Relaxed structures: amorphous SiO2/HfO2 with an oxide layer of 75% Ge and 25% Eu

Each slab has the added oxide between SiO2 below and HfO2 above. Learned potentials melted, quenched and relaxed it. DFT then relaxed only its middle, for up to 12 steps.

A slab (Eu2Ge6Hf24O111Si24), relaxed in r2SCAN:
167
Lattice="10.5 0 0 0 10.5 0 0 0 29" pbc="T T F"
O 1.223 1.496 5.237
O 0.797 4.043 5.229
O 8.543 4.627 5.205
O 10.306 6.548 5.227
O 3.434 2.932 5.521
O 5.775 4.204 5.466
O 0.224 9.252 5.565
Si 10.056 5 5.71
Si 1.808 2.898 5.845
Si 1.114 0.074 6.018
Si 7.151 4.893 6.029
O 6.842 6.506 6.061
O 2.092 7.518 6.058
Si 0.482 7.724 6.109
O 2.669 10.062 6.071
Si 4.738 3.371 6.423
O 4.549 8.046 6.367
Si 3.081 8.616 6.705
Si 5.918 7.465 6.998
O 5.706 2.26 7.194
O 10.038 4.964 7.341
O 0.391 0.531 7.386
O 1.788 3.089 7.483
O 7.397 4.171 7.476
O 6.677 8.809 7.48
O 8.363 1.619 7.571
O 4.088 4.281 7.62
O 0.072 7.45 7.685
Si 7.131 2.637 7.961
Si 9.507 0.617 8.193
O 1.87 5.605 8.345
O 5.611 6.534 8.291
O 2.691 8.867 8.271
O 8.942 9.605 8.298
Si 2.647 4.184 8.355
Si 0.286 5.98 8.366
Si 7.537 9.067 8.826
O 6.898 2.619 9.56
O 7.525 7.656 9.642
O 9.888 0.999 9.725
Si 6.306 6.588 9.744
O 3.071 3.712 9.845
O 10.079 5.833 9.796
Si 2.523 8.831 9.864
O 7.068 10.149 9.991
O 6.779 5.156 10.13
O 1.073 9.443 10.24
O 1.965 1.366 10.3
O 0.614 3.56 10.46
O 2.634 7.331 10.526
Si 0.653 0.476 10.578
O 3.72 9.654 10.627
Si 2.042 2.908 10.791
Si 7.097 3.71 10.76
O 5.245 7.069 10.885
Si 10.039 4.676 10.963
O 8.671 3.831 11.07
Si 3.802 6.932 11.57
Si 7.242 10.238 11.608
O 6.151 3.516 12.033
O 8.527 9.346 12.137
O 0.293 0.621 12.161
Si 4.234 9.779 12.161
O 7.516 1.207 12.285
O 2.414 2.974 12.346
O 5.838 9.747 12.257
O 10.459 5.294 12.357
O 3.597 5.67 12.51
O 3.803 8.203 12.748
O 3.552 0.415 13.022
Ge 9.777 10.088 13.14
Eu 5.288 4.546 13.685
Si 7.826 1.661 13.827
Eu 1.531 4.822 13.752
O 8.431 3.17 13.856
O 0.408 8.996 13.908
Hf 2.632 1.874 14.082
O 8.942 0.572 14.352
O 0.875 2.747 14.563
O 3.439 3.702 14.553
Ge 3.556 7.564 14.551
O 6.511 1.611 14.804
O 7.349 5.44 14.92
O 2.23 6.563 14.869
O 5.093 6.838 14.914
Ge 8.771 4.441 15.007
O 10.084 5.701 15.014
O 2.989 9.113 15.1
Si 1.381 9.392 15.193
O 1.361 0.499 15.34
O 3.831 1.689 15.83
Ge 5.419 1.045 16.073
O 5.474 4.117 16.087
O 5.471 9.753 16.126
Ge 10.189 6.992 16.235
O 9.297 3.51 16.434
O 0.776 8.409 16.36
Hf 0.63 2.184 16.527
Hf 6.089 5.909 16.5
O 8.753 7.992 16.454
O 1.712 3.848 16.728
Hf 3.626 3.818 16.928
O 9.909 0.627 17.421
O 4.122 5.796 17.547
O 5.564 1.397 17.796
O 7.572 5.409 17.81
O 10.396 6.136 17.783
Ge 5.657 9.185 17.781
O 1.979 1.31 17.902
O 6.234 7.511 17.912
Hf 9.128 9.362 17.879
O 7.199 9.975 18.225
Hf 9.171 4.146 18.387
O 0.062 2.819 18.749
O 4.189 8.814 18.701
O 3.772 3.193 18.813
O 0.379 9.041 18.927
O 7.737 3.019 19.03
Hf 3.68 1.336 19.233
Hf 0.424 0.922 19.286
Hf 3.886 6.841 19.259
Hf 7.171 1.232 19.421
Hf 7.345 6.568 19.45
O 8.688 7.999 19.376
Hf 0.171 7.18 19.541
O 2.029 6.352 19.75
O 8.975 0.374 19.909
O 5.408 0.489 20.043
O 9.108 5.535 19.973
O 5.491 5.899 19.988
O 2.14 0.341 20.097
O 0.25 1.614 21.601
O 3.756 1.611 21.596
O 7.261 1.611 21.596
O 0.259 6.867 21.61
O 3.766 6.866 21.601
O 7.26 6.864 21.605
O 0.257 4.34 21.799
O 3.76 4.338 21.787
O 7.259 4.336 21.796
O 0.255 9.586 21.802
O 3.756 9.586 21.795
O 7.259 9.583 21.797
Hf 2.006 0.203 22.084
Hf 5.508 0.199 22.078
Hf 9.006 0.203 22.085
Hf 2.01 5.456 22.085
Hf 5.51 5.455 22.084
Hf 9.007 5.456 22.091
Hf 0.256 2.868 23.185
Hf 3.758 2.868 23.177
Hf 7.257 2.863 23.182
Hf 0.257 8.119 23.195
Hf 3.759 8.117 23.188
Hf 7.257 8.116 23.191
O 5.509 1.572 23.547
O 2.006 1.576 23.552
O 9.004 1.573 23.558
O 2.011 4.016 23.607
O 5.505 4.014 23.608
O 9.005 4.015 23.615
O 2.016 6.824 23.56
O 5.509 6.822 23.561
O 9.007 6.823 23.567
O 2.007 9.267 23.615
O 5.507 9.265 23.611
O 9.005 9.267 23.619

A slab (Eu2Ge6Hf24O111Si24), relaxed in r2SCAN:
167
Lattice="10.5 0 0 0 10.5 0 0 0 29" pbc="T T F"
O 5.078 5.465 5.242
O 4.267 8.167 5.189
O 4.216 2.88 5.317
O 3.462 0.288 5.432
O 9.48 2.924 5.629
O 1.594 2.156 5.711
O 6.843 3.628 5.681
O 1.657 8.867 5.828
Si 5.261 3.991 5.942
Si 5.203 6.975 5.868
Si 3.259 9.254 5.939
Si 3.172 1.799 5.988
O 6.788 7.422 5.97
O 10.28 0.239 6.064
O 8.656 5.58 6.152
O 9.494 8.159 6.2
Si 0.085 1.847 6.26
Si 8.335 3.964 6.256
Si 8.275 7.118 6.632
Si 0.212 9.227 6.551
O 4.516 6.729 7.308
O 3.715 9.208 7.51
O 3.427 1.845 7.599
O 4.916 3.97 7.554
O 8.313 3.641 7.836
O 0.013 2.103 7.862
O 0.502 9.185 8.17
O 8.092 7.309 8.252
Si 3.869 7.798 8.307
Si 4.4 2.756 8.528
Si 9.313 2.744 8.73
O 2.362 7.375 8.735
O 5.733 1.923 8.923
O 10.431 6.97 9.317
Si 1.047 8.149 9.293
O 8.363 1.578 9.364
Si 8.871 7.07 9.636
O 4.758 7.919 9.633
Si 6.857 1.317 9.925
O 3.68 3.137 9.909
O 9.968 3.597 9.921
O 6.654 10.199 9.931
O 8.54 5.725 10.456
O 8.494 8.348 10.587
O 1.106 8.96 10.648
Si 9.666 4.715 11.058
Si 7.207 9.213 11.081
Si 4.731 7.586 11.204
O 0.6 5.444 11.437
O 6.844 1.795 11.515
Si 3.542 2.769 11.478
O 4.966 6.011 11.47
O 6.036 8.37 11.764
O 3.747 1.212 11.858
O 2.028 3.14 11.924
O 3.36 7.99 11.922
Eu 10.359 10.017 12.104
O 7.975 10.131 12.187
O 4.599 3.609 12.364
O 9.134 4.114 12.428
O 9.341 1.762 12.627
Ge 1.569 4.669 12.652
Si 7.781 1.19 12.754
Si 4.566 5.16 12.787
O 2.006 10.07 12.983
O 2.992 5.531 13.173
O 0.487 7.81 13.198
Ge 2.152 8.247 13.165
Si 3.33 0.494 13.254
Si 9.64 3.147 13.707
O 4.552 10.013 13.68
O 7.777 7.082 13.893
O 0.602 4.128 14.018
O 5.585 5.446 13.986
O 9.756 9.847 14.189
O 7.497 1.206 14.309
O 2.86 1.521 14.427
O 2.996 8.146 14.705
O 10.413 1.954 14.8
Si 6.529 6.542 14.766
Hf 9.286 7.981 14.758
O 8.734 3.843 14.876
Si 4.423 8.915 14.906
O 5.596 7.855 15.024
Ge 1.488 1.531 15.565
O 10.09 6.531 15.72
Hf 9.146 0.455 15.874
O 5.468 2.351 15.861
Hf 0.232 4.771 16.092
O 7.042 5.746 16.088
O 8.258 9.106 16.118
Hf 7.174 3.398 16.193
O 4.28 9.896 16.193
O 0.946 0.025 16.25
O 1.97 5.465 16.393
Ge 5.064 0.933 16.725
O 8.28 2.002 16.735
O 1.707 2.828 16.696
O 9.335 4.53 17.627
O 6.267 0.31 17.822
O 9.25 0.08 17.93
O 3.794 1.117 17.97
O 6.597 4.104 18.003
O 3.616 7.564 18.024
O 6.353 7.66 17.958
Eu 2.397 9.591 18.035
O 3.706 3.978 18.165
Hf 2.61 5.811 18.225
Hf 7.495 5.98 18.169
O 8.849 7.565 18.274
Hf 7.636 9.25 18.299
Ge 2.447 2.641 18.525
O 0.981 6.71 18.726
O 1.349 1.243 18.793
O 1.197 4.062 18.935
Ge 9.933 4.095 19.297
Hf 4.976 7.646 19.538
O 0.765 9.306 19.467
Hf 10.194 0.545 19.601
Hf 5.187 4.053 19.631
O 6.173 5.899 19.695
Hf 10.183 7.666 19.727
Hf 5.131 0.594 19.76
O 6.165 9.351 19.805
O 6.008 2.307 19.892
O 9.413 2.497 19.879
O 9.094 5.602 19.93
O 3.669 9.461 19.946
O 3.701 5.874 20.022
O 3.469 2.396 20.057
O 8.81 9.397 20.066
O 1.873 0.613 21.632
O 7.123 0.611 21.633
O 1.873 4.111 21.634
O 7.12 4.113 21.634
O 1.873 7.613 21.632
O 7.123 7.608 21.632
O 4.401 0.613 21.833
O 9.653 0.609 21.832
O 4.401 4.115 21.833
O 9.651 4.107 21.833
O 4.402 7.613 21.831
O 9.651 7.61 21.83
Hf 3.29 2.364 22.117
Hf 8.54 2.358 22.118
Hf 3.289 5.864 22.118
Hf 8.54 5.859 22.117
Hf 3.29 9.362 22.117
Hf 8.541 9.361 22.117
Hf 0.629 0.608 23.22
Hf 5.876 0.611 23.22
Hf 0.627 4.107 23.22
Hf 5.875 4.112 23.221
Hf 0.626 7.609 23.219
Hf 5.878 7.611 23.219
O 1.924 2.36 23.59
O 4.73 2.365 23.645
O 7.171 2.36 23.589
O 9.983 2.358 23.645
O 1.924 5.862 23.591
O 4.733 5.865 23.644
O 7.175 5.864 23.592
O 9.984 5.859 23.642
O 1.924 9.36 23.59
O 4.732 9.361 23.644
O 7.173 9.364 23.589
O 9.983 9.359 23.644

A slab (Eu2Ge6Hf24O111Si24), relaxed in r2SCAN:
167
Lattice="10.5 0 0 0 10.5 0 0 0 29" pbc="T T F"
O 6.141 0.869 5.268
O 5.346 5.989 5.447
O 4.824 8.987 5.389
O 6.362 3.542 5.495
O 8.602 1.873 5.555
O 3.577 0.885 5.889
Si 7.016 2.098 5.895
Si 4.957 0.007 5.997
O 0.947 1.643 6.029
O 10.083 3.88 6.018
O 1.465 5.712 6.123
O 9.335 6.486 6.079
Si 5.143 7.518 6.056
Si 9.977 2.309 6.364
Si 5.979 4.816 6.425
O 6.708 7.78 6.537
Si 10.425 5.354 6.575
Si 2.174 0.802 6.709
O 1.809 9.721 6.681
O 3.753 7.246 6.92
Si 7.979 6.825 6.955
O 7.331 5.355 7.144
Si 2.366 6.455 7.274
O 6.782 2.084 7.508
O 5.356 10.391 7.594
O 5.014 4.557 7.705
O 1.222 7.476 7.819
O 9.706 1.882 7.911
Si 1.21 9.049 8.029
O 10.347 5.186 8.19
O 2.41 1.189 8.305
O 8.545 7.534 8.274
O 10.334 9.829 8.304
Si 6.513 0.741 8.365
O 2.702 5.34 8.401
O 7.905 10.429 8.384
Si 9.359 0.531 8.745
Si 4.13 4.897 9.022
O 2.211 9.32 9.291
Si 2.623 0.332 9.676
Si 10.017 5.046 9.794
Si 8.235 7.394 9.848
O 6.259 1.095 9.92
O 4.28 3.558 9.905
O 4.424 6.201 9.939
O 6.655 7.293 10.143
O 9.701 3.531 10.24
O 8.703 5.887 10.185
O 9.268 0.909 10.313
O 3.998 0.213 10.517
O 1.604 1.069 10.665
O 8.968 8.564 10.664
O 0.559 5.623 10.957
Si 5.575 6.488 11.032
Si 5.334 0.784 11.2
Ge 9.318 2.288 11.379
Si 4.728 3.719 11.458
O 5.83 4.946 11.617
O 5.126 2.22 11.973
O 0.185 9.751 12.002
Si 0.978 0.607 12.067
O 3.356 4.225 12.139
O 5.201 7.578 12.195
Si 9.302 8.834 12.289
O 5.987 10.203 12.297
O 0.125 1.935 12.532
O 7.974 2.308 12.498
Si 0.113 5.991 12.488
O 7.735 7.945 12.689
O 10.268 7.526 12.806
Si 6.267 8.62 12.857
O 2.228 0.352 13.096
O 9.237 5.248 13.056
O 8.644 10.083 13.272
Si 2.821 4.764 13.54
O 1.268 5.293 13.471
Hf 7.704 1.118 14.057
O 3.798 5.928 14.094
Ge 8.43 5.976 14.44
O 2.813 3.42 14.505
O 6.026 8.712 14.502
O 6.798 5.362 14.693
Ge 1.864 0.104 14.76
O 6.027 2.143 14.93
O 8.657 7.541 15.255
O 1.282 9.025 15.348
O 0.845 1.317 15.489
O 8.599 2.253 15.519
O 3.349 0.508 15.609
Hf 4.11 2.374 15.717
Ge 7.348 8.655 15.692
Eu 0.726 3.612 15.75
O 9.126 4.96 15.781
Hf 7.117 3.746 15.915
O 7.828 10.342 15.876
Hf 4.264 5.93 15.98
O 5.06 4.162 16.273
O 2.408 5.395 16.259
Ge 0.773 8.813 17.03
O 2.658 2.979 17.147
O 6.824 7.93 17.198
Hf 8.818 1.069 17.372
O 0.276 7.206 17.411
O 10.433 2.306 17.601
O 7.334 4.847 17.608
O 3.753 6.982 17.639
O 10.202 10.098 17.555
Eu 1.848 0.956 17.674
O 4.455 1.583 17.671
O 7.041 2.267 17.654
O 0.222 4.809 17.816
Hf 9.008 5.923 17.897
O 2.24 9.241 17.986
Hf 1.886 5.993 18.12
Ge 5.861 0.811 18.456
O 7.448 10.416 18.546
O 5.096 9.76 18.941
Hf 3.695 3.192 19.169
O 5.259 4.339 19.215
Hf 3.699 8.289 19.2
Hf 6.979 8.46 19.175
Hf 0.099 3.368 19.317
Hf 7.114 3.591 19.3
O 8.574 7.285 19.326
O 2.151 4.469 19.355
O 8.938 4.631 19.494
O 8.924 2.061 19.601
O 1.902 1.935 19.675
O 2.099 7.183 19.718
O 5.44 7.322 19.723
O 5.602 1.925 19.804
O 0.182 3.173 21.349
O 3.676 3.175 21.347
O 7.184 3.172 21.345
O 0.181 8.422 21.343
O 3.676 8.425 21.343
O 7.184 8.423 21.341
O 0.185 0.646 21.538
O 3.684 0.65 21.537
O 7.185 0.648 21.539
O 0.187 5.895 21.539
O 3.684 5.899 21.538
O 7.186 5.897 21.533
Hf 1.934 1.767 21.831
Hf 5.435 1.765 21.829
Hf 8.936 1.764 21.831
Hf 1.934 7.016 21.83
Hf 5.436 7.014 21.825
Hf 8.937 7.014 21.826
Hf 0.185 4.429 22.932
Hf 3.684 4.432 22.93
Hf 7.186 4.431 22.926
Hf 0.184 9.678 22.928
Hf 3.683 9.681 22.928
Hf 7.185 9.677 22.926
O 1.933 3.139 23.303
O 5.433 3.14 23.297
O 8.935 3.137 23.301
O 1.932 8.389 23.299
O 5.434 8.388 23.293
O 8.934 8.386 23.296
O 1.935 0.331 23.357
O 5.434 0.329 23.356
O 8.935 0.327 23.358
O 1.937 5.582 23.36
O 5.437 5.58 23.353
O 8.934 5.58 23.355

A slab (Eu2Ge6Hf24O111Si24), relaxed in r2SCAN:
167
Lattice="10.5 0 0 0 10.5 0 0 0 29" pbc="T T F"
O 1.266 4.502 5.169
O 9.204 5.132 5.346
O 0.423 7.21 5.277
O 2.024 1.841 5.494
O 6.231 4.824 5.534
O 7.524 7.031 5.602
O 1.295 9.807 5.562
Si 0.225 5.643 5.733
O 9.134 9.117 5.717
O 6.347 9.361 5.683
O 3.734 3.728 5.878
Si 7.704 5.474 5.94
Si 2.143 3.384 5.998
Si 0.193 8.676 6.002
O 3.873 10.435 6.086
Si 2.305 0.413 6.228
Si 7.675 8.526 6.164
Si 4.957 4.532 6.562
Si 5.14 9.681 6.759
O 4.251 5.845 7.2
O 0.579 5.734 7.327
O 1.551 3.405 7.54
O 7.866 5.01 7.489
O 4.654 8.32 7.498
O 0.396 8.59 7.594
O 2.048 0.667 7.811
O 5.615 3.677 7.779
O 7.579 8.41 7.789
O 5.914 10.472 7.96
O 7.849 2.363 8.228
Si 7.139 3.821 8.308
Si 4.088 7.032 8.288
Si 1.022 4.642 8.451
O 2.556 7.418 8.638
Si 7.001 9.549 8.784
Si 1.189 8.236 8.942
O 5.381 6.526 9.191
O 10.097 4.663 9.345
O 8.144 0.034 9.379
Si 2.429 0.296 9.357
O 2.153 4.971 9.532
O 3.872 10.103 9.574
Si 7.972 1.601 9.771
O 6.954 4.465 9.804
O 1.383 9.595 9.787
O 0.36 7.171 9.869
O 8.224 6.605 10.001
O 6.151 8.913 10.017
Si 6.65 6.057 10.088
Si 9.713 6.005 10.2
O 2.351 1.564 10.311
O 6.639 1.895 10.64
Si 4.622 9.075 10.58
O 9.164 1.937 10.863
O 3.721 7.775 10.884
Eu 2.229 6.203 11.281
O 4.297 2.295 11.577
O 6.122 6.45 11.551
Si 2.647 2.41 11.712
O 10.175 5.691 11.763
O 0.981 2.583 11.893
Si 5.841 2.453 11.955
O 9.797 8.209 12.144
O 4.78 9.754 12.051
Si 10.059 2.002 12.216
O 2.775 4.151 12.177
O 6.227 3.941 12.491
O 7.55 9.859 12.772
O 10.239 0.501 12.959
Ge 9.235 9.558 13.051
O 6.223 1.568 13.266
Hf 6.046 5.692 13.289
Hf 9.795 6.71 13.428
O 9.524 2.943 13.462
Si 4.429 9.082 13.453
O 2.717 1.954 13.558
O 7.898 6.305 13.625
O 1.483 6.769 13.721
O 4.447 7.419 13.727
Si 6.712 0.205 13.918
Ge 2.75 3.691 13.908
O 2.853 9.248 13.881
O 4.21 4.564 14.375
O 5.43 9.841 14.465
O 9.563 8.703 14.636
O 1.226 4.106 14.668
Ge 2.73 7.522 14.711
Si 10.217 3.479 14.839
O 7.754 0.361 15.131
O 9.346 4.857 15.251
Eu 1.558 0.07 15.356
O 6.27 5.469 15.498
O 10.213 2.422 16.024
O 3.521 6.39 15.961
Ge 7.803 4.779 16.138
Ge 4.626 4.985 16.156
O 2.269 8.437 16.203
Hf 8.598 9.539 16.322
O 7.211 3.19 16.417
O 6.965 8.32 16.441
O 4.032 3.511 16.808
O 10.407 10.338 16.778
O 2.004 1.209 17.149
O 8.084 5.712 17.628
O 8.189 0.605 17.743
Hf 3.164 7.273 17.804
O 5.116 1.234 17.946
Hf 10.476 1.633 17.896
O 4.988 5.955 17.861
O 1.581 6.175 17.994
Hf 6.916 2.187 18.103
Hf 3.277 2.265 18.244
Hf 6.998 7.513 18.164
O 8.775 8.495 18.29
O 3.991 8.886 18.533
O 8.857 3.04 18.645
O 1.267 3.101 18.642
O 6.345 3.803 19.223
Hf 1.614 4.902 19.432
O 6.575 8.983 19.438
Hf 4.956 10.304 19.431
O 3.569 3.893 19.456
Hf 8.405 4.753 19.459
Hf 8.405 10.091 19.498
Ge 4.982 5.042 19.586
O 10.063 0.756 19.723
O 3.399 1.038 19.885
O 6.833 0.978 19.917
O 10.179 5.595 19.858
O 6.68 6.148 19.89
O 3.424 6.274 19.869
O 4.997 4.947 21.536
O 1.493 4.956 21.533
O 8.493 4.951 21.534
O 1.488 10.202 21.533
O 4.995 10.198 21.538
O 8.485 10.201 21.537
O 1.494 2.226 21.735
O 4.994 2.223 21.742
O 8.492 2.226 21.737
O 1.491 7.478 21.719
O 4.99 7.472 21.727
O 8.489 7.476 21.723
Hf 3.241 1.112 22.029
Hf 6.742 1.109 22.03
Hf 10.241 1.112 22.023
Hf 3.239 6.359 22.017
Hf 6.741 6.357 22.017
Hf 10.24 6.361 22.011
Hf 1.494 3.698 23.119
Hf 4.995 3.694 23.123
Hf 8.495 3.697 23.121
Hf 1.49 8.942 23.112
Hf 4.992 8.939 23.117
Hf 8.49 8.94 23.115
O 3.241 4.985 23.489
O 6.745 4.984 23.491
O 10.242 4.987 23.484
O 3.238 7.79 23.543
O 6.74 7.788 23.544
O 10.241 7.791 23.539
O 3.236 10.23 23.491
O 6.739 10.228 23.497
O 10.236 10.231 23.488
O 3.243 2.546 23.555
O 6.745 2.544 23.558
O 10.245 2.546 23.55

A slab (Eu2Ge6Hf24O111Si24), relaxed in r2SCAN:
167
Lattice="10.5 0 0 0 10.5 0 0 0 29" pbc="T T F"
O 4.432 2.27 5.083
O 1.666 3.479 5.2
O 6.175 0.134 5.368
O 9.395 3.806 5.427
O 7.003 2.709 5.501
Si 5.783 1.675 5.81
Si 3.135 2.977 5.816
O 8.606 9.774 5.752
O 7.207 5.324 6.043
O 6.801 7.912 6.025
O 0.163 8.031 6.075
Si 0.353 3.848 6.151
Si 7.929 3.869 6.154
Si 7.053 9.508 6.195
O 0.58 0.2 6.309
O 3.737 4.37 6.381
O 2.503 6.864 6.528
Si 10.016 9.482 6.492
O 2.725 1.775 6.822
O 0.433 5.36 6.768
Si 6.63 6.561 6.93
Si 0.928 6.899 6.981
Si 3.577 5.791 7.127
O 5.041 6.431 7.219
Si 1.262 1.297 7.311
O 0.365 2.667 7.298
O 5.627 1.62 7.445
O 8.175 3.65 7.74
O 6.676 9.743 7.768
O 9.646 9.429 8.06
O 7.392 6.573 8.375
Si 6.426 0.661 8.502
O 0.65 7.372 8.536
O 2.892 5.455 8.558
O 1.536 0.612 8.74
O 7.923 1.244 8.765
Si 8.197 2.791 9.088
Si 10.182 8.486 9.261
O 2.419 3.008 9.756
O 4.747 4.271 9.818
O 5.744 0.406 9.901
O 9.588 3.078 9.866
Si 3.144 4.494 9.855
Si 7.821 6.689 9.925
O 8.914 7.854 10.025
Si 2.083 1.441 10.057
O 7.008 3.143 10.13
O 0.387 9.345 10.43
O 8.51 5.342 10.477
O 3.301 0.528 10.583
Si 5.698 3.592 10.931
O 6.565 6.962 10.925
Si 9.502 4.205 11.04
Si 4.782 0.762 11.128
O 1.015 1.29 11.266
O 2.813 5.218 11.269
O 0.382 4.865 11.416
O 4.907 2.323 11.54
Si 0.271 10.394 11.643
O 9.257 0.423 11.949
O 6.029 4.635 12.11
Si 1.575 5.463 12.319
Si 6.211 6.226 12.331
O 8.97 3.455 12.37
O 5.153 10.303 12.373
O 1.243 7.053 12.521
Ge 8.746 1.812 12.866
O 4.808 6.779 12.936
O 0.882 9.67 12.962
O 7.023 1.803 13.07
O 7.463 6.463 13.358
Ge 6.314 0.288 13.595
Si 1.304 8.233 13.637
O 1.741 4.807 13.782
O 7.651 9.765 13.961
O 2.88 8.286 14.093
Si 4.213 7.417 14.291
O 9.546 1.774 14.46
O 0.322 8.046 14.908
O 5.461 8.204 14.936
O 9.131 4.815 15.023
Ge 7.789 5.959 14.992
O 5.373 0.546 15.064
O 3.786 6.193 15.364
O 6.423 4.983 15.521
Eu 9.081 9.349 15.461
Ge 9.15 3.121 15.563
Eu 1.834 4.785 15.939
Ge 5.496 9.604 16.035
O 8.019 7.317 16.056
O 7.681 2.609 16.311
Ge 4.927 5.171 16.318
O 0.122 3.265 16.536
O 3.948 3.753 16.537
O 4.061 9.268 16.906
O 7.066 9.571 16.855
O 4.995 6.15 17.798
O 9.388 9.109 17.869
O 1.969 6.519 18.01
O 9.235 1.28 18.132
O 2.042 3.849 18.145
Hf 7.593 7.997 18.117
O 5.49 1.13 18.203
O 2.087 1.419 18.242
Hf 7.307 2.291 18.217
O 1.95 9.08 18.222
O 9.228 6.628 18.278
Hf 3.704 7.988 18.357
Hf 0.335 2.638 18.521
Hf 3.848 2.609 18.499
O 5.88 3.695 18.635
Hf 0.388 7.906 18.6
O 8.66 3.7 18.775
O 5.686 8.362 18.751
Hf 2.096 0.011 19.69
Hf 2.077 5.223 19.657
Hf 5.412 5.339 19.679
Hf 9.164 5.304 19.736
Hf 5.666 10.255 19.709
Hf 9.184 10.494 19.673
O 7.6 9.264 19.767
O 0.362 4.12 19.915
O 3.78 4.081 19.897
O 3.796 9.38 19.88
O 7.267 6.243 19.996
O 0.308 9.312 20.047
O 7.365 1.28 20.106
O 3.777 6.609 20.106
O 0.345 1.361 20.175
O 3.811 1.379 20.17
O 0.418 6.607 20.188
O 2.083 0.169 21.8
O 5.584 0.173 21.8
O 9.09 0.168 21.801
O 2.082 5.419 21.801
O 5.581 5.421 21.799
O 9.09 5.42 21.801
O 2.082 2.697 21.996
O 5.579 2.7 21.993
O 9.08 2.697 21.998
O 2.079 7.947 22
O 5.579 7.949 21.996
O 9.076 7.946 21.999
Hf 0.331 1.584 22.284
Hf 3.83 1.585 22.283
Hf 7.329 1.587 22.285
Hf 0.328 6.834 22.287
Hf 3.828 6.836 22.285
Hf 7.327 6.836 22.287
Hf 2.082 4.17 23.385
Hf 5.58 4.171 23.384
Hf 9.083 4.171 23.385
Hf 2.08 9.421 23.386
Hf 5.579 9.422 23.385
Hf 9.08 9.42 23.385
O 0.331 0.214 23.758
O 3.829 0.216 23.756
O 7.331 0.216 23.755
O 0.331 3.024 23.808
O 3.832 3.025 23.81
O 7.328 3.026 23.809
O 0.332 5.465 23.76
O 3.829 5.467 23.758
O 7.331 5.465 23.755
O 0.327 8.274 23.81
O 3.83 8.276 23.811
O 7.325 8.274 23.813
